Relaxed surfaces of ScHf5N3 (C2/m)

Miller indices refer to the conventional cell with roughly a = 10.0 Å, b = 7.5 Å, c = 8.2 Å, beta = 116.0°. A slab's termination, or an adsorbate's site, needn't be the most stable one. Unless it was free, the lattice is the bulk crystal's, which may come from another functional.

A (001) slab with N added as an adsorbate (20 Hf, 13 N and 4 Sc atoms), relaxed in RPBE with the first 18 atoms held:
37
Lattice="6.3105 0 0 -1.7443 6.0647 0 0 0 28.9263" pbc="T T F"
N 3.849 1.853 6.707
Sc -1.143 5.612 7.309
N 0.577 4.317 7.379
Hf -0.708 2.498 7.597
Hf 1.97 6.055 7.597
Hf 2.385 2.956 7.693
N 5.515 0.599 8.721
Hf 0.55 4.337 9.79
Hf 0.996 1.194 9.95
N 2.357 2.977 9.966
Hf 3.694 4.778 9.95
Sc 4.141 1.633 10.192
N -0.815 5.365 11.203
Hf 2.249 3.058 12.213
N 4.071 1.686 12.46
Hf -0.896 3.471 12.46
Hf 0.983 5.966 12.46
Hf 5.892 0.315 12.708
N 0.908 4.078 13.719
Sc 4.029 1.772 14.731
Hf 0.867 2.151 14.924
N 5.795 0.397 14.957
Hf 2.667 4.675 14.996
Hf -0.504 5.059 15.177
N 2.618 2.775 16.168
Hf 5.75 0.539 17.232
Hf 2.598 0.824 17.329
N -0.571 5.166 17.45
Hf 4.278 3.433 17.536
Sc 1.131 3.673 17.632
N 4.264 1.379 18.682
Hf -0.555 5.284 19.67
Hf 2.617 5.38 19.758
Hf -0.47 2.22 19.962
Hf 2.746 2.288 20.027
N 1.091 3.77 20.046
N 4.247 3.82 20.122

A (10-1) slab with H added as an adsorbate (1 H, 30 Hf, 18 N and 6 Sc atoms), relaxed in RPBE with the first 33 atoms held:
55
Lattice="7.5915 0 0 0 9.8634 0 0 0 25.7631" pbc="T T F"
Sc 0 8.194 6.322
Hf 0 1.646 6.448
Hf 0 4.942 6.414
N 3.796 4.931 7.731
N 3.796 8.216 7.721
N 0 0.004 7.84
Hf 2.267 -0.001 7.821
Hf 5.324 -0.001 7.821
N 3.796 1.649 7.762
Hf 2.266 3.3 7.799
Hf 5.325 3.3 7.799
N 0 6.57 7.838
Hf 2.272 6.562 7.805
Hf 5.319 6.562 7.805
N 0 3.286 7.865
Sc 0 1.655 9.396
Hf 0 4.934 9.388
Hf 0 8.199 9.362
Hf 3.796 1.634 10.07
Sc 3.796 4.91 10.082
Hf 3.796 8.247 10.067
Hf 1.552 0.019 11.636
Hf 6.039 0.019 11.636
N 0 1.639 11.632
Hf 1.552 3.258 11.627
N 3.796 3.28 11.626
Hf 6.039 3.258 11.627
N 0 4.916 11.623
Hf 1.562 6.57 11.632
N 3.796 6.57 11.632
Hf 6.03 6.57 11.632
N 0 8.224 11.64
N 3.796 9.86 11.637
Hf 3.796 1.641 13.177
Hf 3.796 4.908 13.187
Sc 3.796 8.223 13.184
Sc 0 1.632 13.872
Hf 0 4.943 13.896
Hf 0 8.197 13.878
N 0 3.278 15.426
Hf 2.264 3.279 15.441
Hf 5.327 3.278 15.442
N 0 6.565 15.433
Hf 2.278 9.843 15.413
Hf 5.313 9.843 15.414
N 0 9.86 15.396
N 3.795 1.634 15.481
N 3.796 4.925 15.542
Hf 2.27 6.582 15.462
Hf 5.322 6.583 15.462
N 3.795 8.213 15.523
Hf 0 1.575 16.856
Sc 7.59 4.948 16.925
Hf 0 8.262 16.881
H 0.005 9.857 18.167

A (10-1) slab with H added as an adsorbate (1 H, 30 Hf, 18 N and 6 Sc atoms), relaxed in RPBE with the first 33 atoms held:
55
Lattice="7.5915 0 0 0 9.8634 0 0 0 25.7631" pbc="T T F"
Sc 0 8.194 6.322
Hf 0 1.646 6.448
Hf 0 4.942 6.414
N 3.796 4.931 7.731
N 3.796 8.216 7.721
N 0 0.004 7.84
Hf 2.267 -0.001 7.821
Hf 5.324 -0.001 7.821
N 3.796 1.649 7.762
Hf 2.266 3.3 7.799
Hf 5.325 3.3 7.799
N 0 6.57 7.838
Hf 2.272 6.562 7.805
Hf 5.319 6.562 7.805
N 0 3.286 7.865
Sc 0 1.655 9.396
Hf 0 4.934 9.388
Hf 0 8.199 9.362
Hf 3.796 1.634 10.07
Sc 3.796 4.91 10.082
Hf 3.796 8.247 10.067
Hf 1.552 0.019 11.636
Hf 6.039 0.019 11.636
N 0 1.639 11.632
Hf 1.552 3.258 11.627
N 3.796 3.28 11.626
Hf 6.039 3.258 11.627
N 0 4.916 11.623
Hf 1.562 6.57 11.632
N 3.796 6.57 11.632
Hf 6.03 6.57 11.632
N 0 8.224 11.64
N 3.796 9.86 11.637
Hf 3.796 1.647 13.177
Hf 3.796 4.905 13.181
Sc 3.796 8.222 13.195
Sc -0.001 1.613 13.88
Hf 7.591 4.953 13.896
Hf -0.001 8.203 13.872
N 0 3.288 15.418
Hf 2.275 3.276 15.387
Hf 5.315 3.275 15.387
N 0 6.562 15.45
N 0 9.852 15.412
N 3.795 1.631 15.482
N 3.796 4.928 15.536
Hf 2.273 6.584 15.461
Hf 5.318 6.584 15.461
N 3.795 8.215 15.542
Hf 2.261 9.847 15.468
Hf 5.329 9.847 15.468
Hf 0 8.207 16.849
Hf 0 1.708 16.871
Sc -0.001 4.894 16.987
H 0.001 3.229 18.208

A (10-1) slab with H added as an adsorbate (1 H, 30 Hf, 18 N and 6 Sc atoms), relaxed in RPBE with the first 33 atoms held:
55
Lattice="7.5915 0 0 0 9.8634 0 0 0 25.7631" pbc="T T F"
Sc 0 8.194 6.322
Hf 0 1.646 6.448
Hf 0 4.942 6.414
N 3.796 4.931 7.731
N 3.796 8.216 7.721
N 0 0.004 7.84
Hf 2.267 -0.001 7.821
Hf 5.324 -0.001 7.821
N 3.796 1.649 7.762
Hf 2.266 3.3 7.799
Hf 5.325 3.3 7.799
N 0 6.57 7.838
Hf 2.272 6.562 7.805
Hf 5.319 6.562 7.805
N 0 3.286 7.865
Sc 0 1.655 9.396
Hf 0 4.934 9.388
Hf 0 8.199 9.362
Hf 3.796 1.634 10.07
Sc 3.796 4.91 10.082
Hf 3.796 8.247 10.067
Hf 1.552 0.019 11.636
Hf 6.039 0.019 11.636
N 0 1.639 11.632
Hf 1.552 3.258 11.627
N 3.796 3.28 11.626
Hf 6.039 3.258 11.627
N 0 4.916 11.623
Hf 1.562 6.57 11.632
N 3.796 6.57 11.632
Hf 6.03 6.57 11.632
N 0 8.224 11.64
N 3.796 9.86 11.637
Hf 3.798 1.644 13.182
Hf 3.8 4.91 13.181
Sc 3.8 8.223 13.191
Sc 7.582 1.625 13.864
Hf 7.574 4.944 13.902
Hf 7.583 8.202 13.868
Hf 2.259 3.284 15.414
N 7.573 3.268 15.439
Hf 2.262 6.575 15.433
N 7.572 6.579 15.444
Hf 2.243 9.84 15.447
N 7.577 9.855 15.374
N 3.794 1.639 15.497
Hf 5.309 3.287 15.452
N 3.781 4.926 15.536
Hf 5.302 6.576 15.472
N 3.79 8.208 15.542
Hf 5.307 9.845 15.488
Hf 0.023 1.617 16.821
Hf 0.02 8.227 16.847
Sc 7.568 4.95 16.941
H 1.202 0 17.55

A (10-1) slab with N added as an adsorbate (30 Hf, 19 N and 6 Sc atoms), relaxed in RPBE with the first 33 atoms held:
55
Lattice="7.5915 0 0 0 9.8634 0 0 0 25.7631" pbc="T T F"
Sc 0 8.194 6.322
Hf 0 1.646 6.448
Hf 0 4.942 6.414
N 3.796 4.931 7.731
N 3.796 8.216 7.721
N 0 0.004 7.84
Hf 2.267 -0.001 7.821
Hf 5.324 -0.001 7.821
N 3.796 1.649 7.762
Hf 2.266 3.3 7.799
Hf 5.325 3.3 7.799
N 0 6.57 7.838
Hf 2.272 6.562 7.805
Hf 5.319 6.562 7.805
N 0 3.286 7.865
Sc 0 1.655 9.396
Hf 0 4.934 9.388
Hf 0 8.199 9.362
Hf 3.796 1.634 10.07
Sc 3.796 4.91 10.082
Hf 3.796 8.247 10.067
Hf 1.552 0.019 11.636
Hf 6.039 0.019 11.636
N 0 1.639 11.632
Hf 1.552 3.258 11.627
N 3.796 3.28 11.626
Hf 6.039 3.258 11.627
N 0 4.916 11.623
Hf 1.562 6.57 11.632
N 3.796 6.57 11.632
Hf 6.03 6.57 11.632
N 0 8.224 11.64
N 3.796 9.86 11.637
Hf 3.792 1.65 13.188
Hf 3.799 4.908 13.19
Sc 3.793 8.223 13.196
Sc 0.013 1.641 13.89
Hf 7.569 4.946 13.887
Hf 0.012 8.19 13.892
N 7.535 9.861 15.279
Hf 2.252 3.301 15.41
Hf 5.314 3.283 15.439
N 7.571 3.284 15.418
Hf 2.257 6.56 15.426
N 7.569 6.562 15.434
N 3.795 1.63 15.516
N 3.801 4.923 15.549
Hf 5.305 6.572 15.464
Hf 5.334 9.843 15.482
N 3.801 8.207 15.561
Hf 2.262 9.84 15.63
Hf 0.084 1.564 16.936
Sc 0.028 4.942 16.931
Hf 0.086 8.261 16.953
N 1.235 9.855 17.55

A (10-1) slab with N added as an adsorbate (30 Hf, 19 N and 6 Sc atoms), relaxed in RPBE with the first 33 atoms held:
55
Lattice="7.5915 0 0 0 9.8634 0 0 0 25.7631" pbc="T T F"
Sc 0 8.194 6.322
Hf 0 1.646 6.448
Hf 0 4.942 6.414
N 3.796 4.931 7.731
N 3.796 8.216 7.721
N 0 0.004 7.84
Hf 2.267 -0.001 7.821
Hf 5.324 -0.001 7.821
N 3.796 1.649 7.762
Hf 2.266 3.3 7.799
Hf 5.325 3.3 7.799
N 0 6.57 7.838
Hf 2.272 6.562 7.805
Hf 5.319 6.562 7.805
N 0 3.286 7.865
Sc 0 1.655 9.396
Hf 0 4.934 9.388
Hf 0 8.199 9.362
Hf 3.796 1.634 10.07
Sc 3.796 4.91 10.082
Hf 3.796 8.247 10.067
Hf 1.552 0.019 11.636
Hf 6.039 0.019 11.636
N 0 1.639 11.632
Hf 1.552 3.258 11.627
N 3.796 3.28 11.626
Hf 6.039 3.258 11.627
N 0 4.916 11.623
Hf 1.562 6.57 11.632
N 3.796 6.57 11.632
Hf 6.03 6.57 11.632
N 0 8.224 11.64
N 3.796 9.86 11.637
Hf 3.789 1.639 13.186
Hf 3.789 4.913 13.188
Sc 3.797 8.223 13.185
Sc 0.023 1.596 13.89
Hf 0.027 4.959 13.904
Hf 7.584 8.204 13.863
N 7.511 3.279 15.284
Hf 5.324 3.269 15.436
Hf 2.274 6.611 15.417
Hf 5.321 6.593 15.44
Hf 2.256 9.82 15.427
N 7.576 9.848 15.415
N 3.796 1.626 15.514
N 7.588 6.557 15.456
N 3.804 8.212 15.519
Hf 5.324 9.831 15.455
Hf 2.261 3.281 15.624
N 3.807 4.929 15.57
Hf 0.018 8.203 16.851
Hf 0.094 1.718 16.953
Sc 0.077 4.823 17.049
N 1.302 3.254 17.513

A (10-1) slab (30 Hf, 18 N and 6 Sc atoms), relaxed in RPBE with the first 33 atoms held:
54
Lattice="7.5915 0 0 0 9.8634 0 0 0 25.7631" pbc="T T F"
Sc 0 8.194 6.322
Hf 0 1.646 6.448
Hf 0 4.942 6.414
N 3.796 4.931 7.731
N 3.796 8.216 7.721
N 0 0.004 7.84
Hf 2.267 -0.001 7.821
Hf 5.324 -0.001 7.821
N 3.796 1.649 7.762
Hf 2.266 3.3 7.799
Hf 5.325 3.3 7.799
N 0 6.57 7.838
Hf 2.272 6.562 7.805
Hf 5.319 6.562 7.805
N 0 3.286 7.865
Sc 0 1.655 9.396
Hf 0 4.934 9.388
Hf 0 8.199 9.362
Hf 3.796 1.634 10.07
Sc 3.796 4.91 10.082
Hf 3.796 8.247 10.067
Hf 1.552 0.019 11.636
Hf 6.039 0.019 11.636
N 0 1.639 11.632
Hf 1.552 3.258 11.627
N 3.796 3.28 11.626
Hf 6.039 3.258 11.627
N 0 4.916 11.623
Hf 1.562 6.57 11.632
N 3.796 6.57 11.632
Hf 6.03 6.57 11.632
N 0 8.224 11.64
N 3.796 9.86 11.637
Hf 3.796 1.646 13.179
Hf 3.796 4.909 13.182
Sc 3.795 8.221 13.189
Sc 0.001 1.623 13.866
Hf 0.001 4.942 13.9
Hf 0.002 8.207 13.875
N 0.001 3.275 15.421
Hf 2.269 3.279 15.439
Hf 5.324 3.281 15.437
N 0.001 6.571 15.425
N 0.002 9.854 15.397
N 3.797 1.632 15.492
N 3.795 4.925 15.535
Hf 2.275 6.58 15.458
Hf 5.319 6.578 15.457
N 3.797 8.212 15.538
Hf 2.269 9.843 15.465
Hf 5.327 9.842 15.463
Hf 0 1.633 16.814
Sc 0.001 4.948 16.946
Hf 0.001 8.201 16.851

A (10-1) slab with OH added as an adsorbate (1 H, 30 Hf, 18 N, 1 O and 6 Sc atoms), relaxed in RPBE with the first 33 atoms held:
56
Lattice="7.5915 0 0 0 9.8634 0 0 0 25.7631" pbc="T T F"
Sc 0 8.194 6.322
Hf 0 1.646 6.448
Hf 0 4.942 6.414
N 3.796 4.931 7.731
N 3.796 8.216 7.721
N 0 0.004 7.84
Hf 2.267 -0.001 7.821
Hf 5.324 -0.001 7.821
N 3.796 1.649 7.762
Hf 2.266 3.3 7.799
Hf 5.325 3.3 7.799
N 0 6.57 7.838
Hf 2.272 6.562 7.805
Hf 5.319 6.562 7.805
N 0 3.286 7.865
Sc 0 1.655 9.396
Hf 0 4.934 9.388
Hf 0 8.199 9.362
Hf 3.796 1.634 10.07
Sc 3.796 4.91 10.082
Hf 3.796 8.247 10.067
Hf 1.552 0.019 11.636
Hf 6.039 0.019 11.636
N 0 1.639 11.632
Hf 1.552 3.258 11.627
N 3.796 3.28 11.626
Hf 6.039 3.258 11.627
N 0 4.916 11.623
Hf 1.562 6.57 11.632
N 3.796 6.57 11.632
Hf 6.03 6.57 11.632
N 0 8.224 11.64
N 3.796 9.86 11.637
Hf 3.796 1.65 13.179
Hf 3.796 4.904 13.178
Sc 3.796 8.221 13.194
Sc -0.001 1.613 13.885
Hf 0 4.954 13.902
Hf 0 8.204 13.869
Hf 2.283 3.281 15.356
Hf 5.308 3.281 15.357
N 0 9.85 15.413
N 3.796 1.621 15.478
N 0 3.279 15.457
N 3.796 4.927 15.531
N 0 6.574 15.454
Hf 2.271 6.579 15.461
Hf 5.32 6.579 15.461
N 3.796 8.214 15.543
Hf 2.265 9.845 15.471
Hf 5.327 9.845 15.471
Hf 0 8.211 16.848
Hf 0 1.68 16.893
Sc 0 4.897 16.992
O 0.002 3.223 18.381
H 0.011 3.189 19.348

A (10-1) slab with OH added as an adsorbate (1 H, 30 Hf, 18 N, 1 O and 6 Sc atoms), relaxed in RPBE with the first 33 atoms held:
56
Lattice="7.5915 0 0 0 9.8634 0 0 0 25.7631" pbc="T T F"
Sc 0 8.194 6.322
Hf 0 1.646 6.448
Hf 0 4.942 6.414
N 3.796 4.931 7.731
N 3.796 8.216 7.721
N 0 0.004 7.84
Hf 2.267 -0.001 7.821
Hf 5.324 -0.001 7.821
N 3.796 1.649 7.762
Hf 2.266 3.3 7.799
Hf 5.325 3.3 7.799
N 0 6.57 7.838
Hf 2.272 6.562 7.805
Hf 5.319 6.562 7.805
N 0 3.286 7.865
Sc 0 1.655 9.396
Hf 0 4.934 9.388
Hf 0 8.199 9.362
Hf 3.796 1.634 10.07
Sc 3.796 4.91 10.082
Hf 3.796 8.247 10.067
Hf 1.552 0.019 11.636
Hf 6.039 0.019 11.636
N 0 1.639 11.632
Hf 1.552 3.258 11.627
N 3.796 3.28 11.626
Hf 6.039 3.258 11.627
N 0 4.916 11.623
Hf 1.562 6.57 11.632
N 3.796 6.57 11.632
Hf 6.03 6.57 11.632
N 0 8.224 11.64
N 3.796 9.86 11.637
Hf 3.796 1.636 13.178
Hf 3.796 4.908 13.187
Sc 3.796 8.225 13.18
Sc 0 1.632 13.878
Hf 0 4.942 13.895
Hf 0 8.196 13.881
N 0 3.281 15.429
Hf 2.265 3.277 15.447
Hf 5.327 3.277 15.447
N 0 6.562 15.434
Hf 2.285 9.84 15.367
Hf 5.306 9.84 15.367
N 0 9.857 15.443
N 3.795 1.641 15.479
N 3.795 4.925 15.543
Hf 2.269 6.584 15.464
Hf 5.322 6.584 15.464
N 3.796 8.207 15.513
Hf 0 1.601 16.872
Sc 0 4.948 16.923
Hf 7.591 8.238 16.894
O 0.004 0 18.365
H 0.039 9.862 19.332
